Relaxed crystal structures

Sr2Ni8P (Amm2), relaxed in r2SCAN:
{"group": "Amm2", "cell": {"a": 3.92, "b": 16.78, "c": 4.875}, "sites": [["Sr", "4d", 0, 0.1178, 0], ["Ni", "2a", 0, 0, 0.4999], ["Ni", "2b", 0.5, 0, 0.8182], ["Ni", "4d", 0, 0.2103, 0.4993], ["Ni", "4e", 0.5, 0.1187, 0.4989], ["Ni", "4e", 0.5, 0.2501, 0.2514], ["P", "2b", 0.5, 0, 0.2872]]}

Gd2Ni8P (Amm2), relaxed in r2SCAN:
{"group": "Amm2", "cell": {"a": 3.87, "b": 16.12, "c": 4.833}, "sites": [["Gd", "4d", 0, 0.1204, 0], ["Ni", "2a", 0, 0, 0.4979], ["Ni", "2b", 0.5, 0, 0.1785], ["Ni", "4d", 0, 0.207, 0.4989], ["Ni", "4e", 0.5, 0.1167, 0.5001], ["Ni", "4e", 0.5, 0.2491, 0.2467], ["P", "2b", 0.5, 0, 0.7312]]}

Mn6Ni16P7 (Fm-3m), relaxed in r2SCAN:
{"group": "Fm-3m", "cell": {"a": 10.914}, "sites": [["Mn", "24e", 0.3084, 0, 0], ["Ni", "32f", 0.1169, 0.1169, 0.1169], ["Ni", "32f", 0.3353, 0.3353, 0.3353], ["P", "4a", 0, 0, 0], ["P", "24d", 0, 0.25, 0.25]]}

GdNi2P2 (I4/mmm), relaxed in r2SCAN:
{"group": "I4/mmm", "cell": {"a": 3.885, "c": 9.359}, "sites": [["Gd", "2a", 0, 0, 0], ["Ni", "4d", 0, 0.5, 0.25], ["P", "4e", 0, 0, 0.3748]]}
